Relaxed structures: Im-3m Ta(110) on Cc Cu2SiS3(010)

15 cells of Ta(110) on 3 of Cu2SiS3(010), with [3-31] along [101]; the film is strained by +2.4% and −4.8% in the plane and +2.0% along its normal. The learned potential PET-MAD placed the film on the substrate, for up to three pairs of terminations. DFT then relaxed up to 6 Å on each side of the interface, with the rest of the substrate held and the rest of the film rigid, and the same atoms of each slab alone.

The interface (Cu48S72Si24Ta75), relaxed in r2SCAN+rVV10:
219
Lattice="4.2906 5.9656 0 -14.5086 5.9656 0 0 0 46.08" pbc="T T F"
S 0.128 2.326 6.997
S -8.114 8.292 6.997
S -1.847 8.292 6.997
S -10.439 5.192 7.129
S -4.173 5.192 7.129
S 2.093 5.192 7.129
Si -4.512 3.282 7.844
Si 1.754 3.282 7.844
Si -6.488 9.248 7.844
Cu -0.395 0.334 7.875
Cu -8.637 6.299 7.875
Cu -2.371 6.299 7.875
S -3.074 2.322 9.014
Cu -7.054 2.967 8.979
Cu -0.787 2.967 8.979
S -11.316 8.287 9.014
S -5.05 8.287 9.014
Cu -9.03 8.933 8.979
Cu -11.313 5.957 9.105
Cu -5.047 5.957 9.105
Cu 1.22 5.957 9.105
S -7.241 5.27 9.281
S -0.974 5.27 9.281
S -9.216 11.236 9.281
Cu -4.102 2.993 10.92
Cu -12.345 8.959 10.92
Cu -6.078 8.959 10.92
S 0.008 2.228 11.007
Si -14.412 6.096 10.97
Si -8.145 6.096 10.97
Si -1.879 6.096 10.97
S -8.235 8.194 11.007
S -1.968 8.194 11.007
S -10.24 5.309 11.077
S -3.974 5.309 11.077
S 2.293 5.309 11.077
S -7.11 5.3 12.765
S -0.844 5.3 12.765
S -9.086 11.265 12.765
S -3.135 2.234 12.858
Cu -7.253 2.99 12.895
Cu -0.987 2.99 12.895
Si -11.29 6.106 12.863
Si -5.024 6.106 12.863
Si 1.243 6.106 12.863
S -11.377 8.199 12.858
S -5.111 8.199 12.858
Cu -9.229 8.956 12.895
Cu -0.013 0.014 14.636
S -10.402 5.275 14.569
S -4.135 5.275 14.569
S 2.131 5.275 14.569
Cu -8.255 5.98 14.636
Cu -1.989 5.98 14.636
S -0.014 2.292 14.817
Cu -4.134 2.997 14.75
Cu 2.132 2.997 14.75
S -8.257 8.258 14.817
S -1.99 8.258 14.817
Cu -6.11 8.963 14.75
Si -7.169 3.124 16.522
Si -0.903 3.124 16.522
S -7.256 5.216 16.527
S -0.99 5.216 16.527
Cu -11.374 5.973 16.491
Cu -5.108 5.973 16.491
Cu 1.159 5.973 16.491
Si -9.145 9.089 16.522
S -9.232 11.182 16.527
S -2.989 2.317 16.62
S -11.231 8.283 16.62
S -4.965 8.283 16.62
S 0.144 2.317 18.299
S -8.098 8.283 18.299
S -1.832 8.283 18.299
Cu 0.001 0.007 18.428
Si -4.036 3.124 18.397
Si 2.231 3.124 18.397
S -10.389 5.216 18.392
S -4.123 5.216 18.392
S 2.143 5.216 18.392
Cu -8.241 5.973 18.428
Cu -1.975 5.973 18.428
Si -6.012 9.089 18.397
S -3.147 2.292 20.102
S -11.39 8.258 20.102
S -5.123 8.258 20.102
Cu -7.267 2.997 20.169
Cu -1.001 2.997 20.169
Cu -9.243 8.963 20.169
Cu -11.388 5.98 20.283
Cu -5.122 5.98 20.283
Cu 1.145 5.98 20.283
S -7.269 5.275 20.35
S -1.002 5.275 20.35
S -9.244 11.241 20.35
Cu -4.12 2.99 22.024
Cu 2.146 2.99 22.024
Cu -6.096 8.956 22.024
Si 0.085 0.141 22.056
S -0.002 2.234 22.061
Si -8.157 6.106 22.056
Si -1.891 6.106 22.056
S -8.244 8.199 22.061
S -1.978 8.199 22.061
S -10.243 5.3 22.154
S -3.977 5.3 22.154
S 2.289 5.3 22.154
S -5.038 8.213 23.831
S -9.085 11.271 23.824
Cu -7.243 3.103 23.903
S -0.875 5.249 23.871
S -7.099 5.354 23.857
Si -11.297 6.128 23.893
Si -4.995 6.136 23.926
Cu -9.279 8.995 23.916
S -3.149 2.198 23.978
Cu -0.992 2.896 24.024
Si 1.219 6.053 23.963
S -11.406 8.217 23.986
S -10.287 5.222 25.469
S 2.095 5.1 25.626
Cu -8.232 6.189 25.646
Cu -4.221 3.078 25.742
S -4.199 5.385 25.716
Cu 4.243 5.933 25.659
Cu -1.944 6.027 25.761
S -2.073 8.304 25.797
S -8.129 8.437 25.778
Cu -5.902 8.828 25.781
S -0.048 2.217 25.989
Cu -12.349 8.696 26.054
Cu -11.234 5.499 27.473
Cu 1.538 6.17 27.541
Cu -5.381 6.061 27.57
Si -7.924 9.347 27.679
Si -1.018 1.765 27.848
S -0.854 5.747 27.838
Si -2.557 8.725 27.814
S -9.608 10.959 27.769
S -8.152 5.891 27.894
S -11.224 7.772 27.857
S -5.019 8.634 27.913
S -3.909 3.186 28.034
Ta -9.793 6.546 29.645
Ta -7.786 4.176 29.652
Ta -2.262 4.765 29.651
Ta 3.412 5.706 29.694
Ta -12.59 6.172 29.68
Ta -6.919 6.97 29.683
Ta -4.135 7.207 29.729
Ta -1.374 7.524 29.663
Ta -6.324 9.783 29.694
Ta -2.854 1.96 29.783
Ta -5.043 4.491 29.753
Ta 0.609 5.187 29.819
Ta -11.983 8.958 29.812
Ta -9.225 9.326 29.827
Ta -0.122 2.503 30.029
Ta -6.753 2.891 32.07
Ta -3.99 3.295 32.115
Ta -11.562 4.911 32.106
Ta -8.775 5.291 32.073
Ta -5.997 5.689 32.087
Ta -3.224 6.062 32.092
Ta -0.436 6.489 32.104
Ta -10.798 7.679 32.099
Ta -8.014 8.074 32.1
Ta -5.227 8.465 32.083
Ta -10.063 10.473 32.145
Ta -1.897 0.895 32.163
Ta 0.933 1.304 32.19
Ta -1.205 3.721 32.182
Ta 1.625 4.105 32.199
Ta -2.929 2.106 34.492
Ta -0.137 2.503 34.492
Ta -7.765 4.094 34.492
Ta -4.973 4.492 34.492
Ta -2.18 4.889 34.492
Ta 0.612 5.287 34.492
Ta 3.405 5.685 34.492
Ta -12.602 6.083 34.492
Ta -9.809 6.48 34.492
Ta -7.016 6.878 34.492
Ta -4.224 7.276 34.492
Ta -1.431 7.674 34.492
Ta -11.853 8.867 34.492
Ta -9.06 9.264 34.492
Ta -6.267 9.662 34.492
Ta -1.904 0.916 36.885
Ta 0.889 1.314 36.885
Ta -6.74 2.905 36.885
Ta -3.948 3.302 36.885
Ta -1.155 3.7 36.885
Ta 1.637 4.098 36.885
Ta -11.577 4.893 36.885
Ta -8.784 5.291 36.885
Ta -5.991 5.688 36.885
Ta -3.199 6.086 36.885
Ta -0.406 6.484 36.885
Ta -10.828 7.677 36.885
Ta -8.035 8.075 36.885
Ta -5.242 8.472 36.885
Ta -10.079 10.461 36.885
Ta -2.924 2.111 39.145
Ta -0.132 2.508 39.145
Ta -7.76 4.099 39.145
Ta -4.968 4.497 39.145
Ta -2.175 4.895 39.145
Ta 0.617 5.292 39.145
Ta 3.41 5.69 39.145
Ta -12.597 6.088 39.145
Ta -9.804 6.485 39.145
Ta -7.011 6.883 39.145
Ta -4.219 7.281 39.145
Ta -1.426 7.678 39.145
Ta -11.848 8.872 39.145
Ta -9.055 9.269 39.145
Ta -6.262 9.667 39.145

The strained slab of Im-3m Ta(110) alone (Ta75), relaxed in r2SCAN+rVV10:
75
Lattice="4.2906 5.9656 0 -14.5086 5.9656 0 0 0 22.4" pbc="T T F"
Ta -2.941 2.102 6.546
Ta -0.148 2.5 6.546
Ta -7.777 4.091 6.546
Ta -4.984 4.489 6.546
Ta -2.192 4.886 6.546
Ta 0.6 5.284 6.545
Ta 3.394 5.682 6.546
Ta -12.612 6.08 6.545
Ta -9.82 6.477 6.546
Ta -7.028 6.875 6.546
Ta -4.235 7.273 6.546
Ta -1.443 7.67 6.545
Ta -11.863 8.864 6.546
Ta -9.071 9.261 6.546
Ta -6.279 9.66 6.545
Ta -1.919 0.91 8.823
Ta 0.875 1.308 8.823
Ta -6.755 2.898 8.823
Ta -3.962 3.296 8.823
Ta -1.17 3.694 8.823
Ta 1.623 4.092 8.824
Ta -11.591 4.887 8.823
Ta -8.798 5.285 8.823
Ta -6.006 5.682 8.823
Ta -3.213 6.08 8.823
Ta -0.421 6.478 8.823
Ta -10.841 7.671 8.823
Ta -8.049 8.069 8.823
Ta -5.257 8.466 8.823
Ta -10.093 10.455 8.823
Ta -2.941 2.103 11.201
Ta -0.148 2.501 11.201
Ta -7.777 4.091 11.201
Ta -4.984 4.489 11.201
Ta -2.192 4.887 11.201
Ta 0.601 5.285 11.201
Ta 3.393 5.682 11.201
Ta -12.613 6.08 11.201
Ta -9.82 6.478 11.201
Ta -7.028 6.875 11.201
Ta -4.235 7.273 11.201
Ta -1.443 7.671 11.201
Ta -11.864 8.864 11.201
Ta -9.072 9.262 11.201
Ta -6.279 9.659 11.201
Ta -1.916 0.913 13.594
Ta 0.877 1.311 13.594
Ta -6.752 2.902 13.594
Ta -3.959 3.3 13.594
Ta -1.167 3.697 13.594
Ta 1.626 4.095 13.594
Ta -11.588 4.89 13.594
Ta -8.795 5.288 13.594
Ta -6.003 5.686 13.594
Ta -3.21 6.083 13.594
Ta -0.418 6.481 13.594
Ta -10.839 7.674 13.594
Ta -8.046 8.072 13.594
Ta -5.254 8.47 13.594
Ta -10.09 10.458 13.594
Ta -2.936 2.108 15.854
Ta -0.143 2.506 15.854
Ta -7.772 4.096 15.854
Ta -4.979 4.494 15.854
Ta -2.187 4.892 15.854
Ta 0.606 5.29 15.854
Ta 3.398 5.687 15.854
Ta -12.608 6.085 15.854
Ta -9.816 6.483 15.854
Ta -7.023 6.88 15.854
Ta -4.23 7.278 15.854
Ta -1.438 7.676 15.854
Ta -11.859 8.869 15.854
Ta -9.067 9.267 15.854
Ta -6.274 9.664 15.854
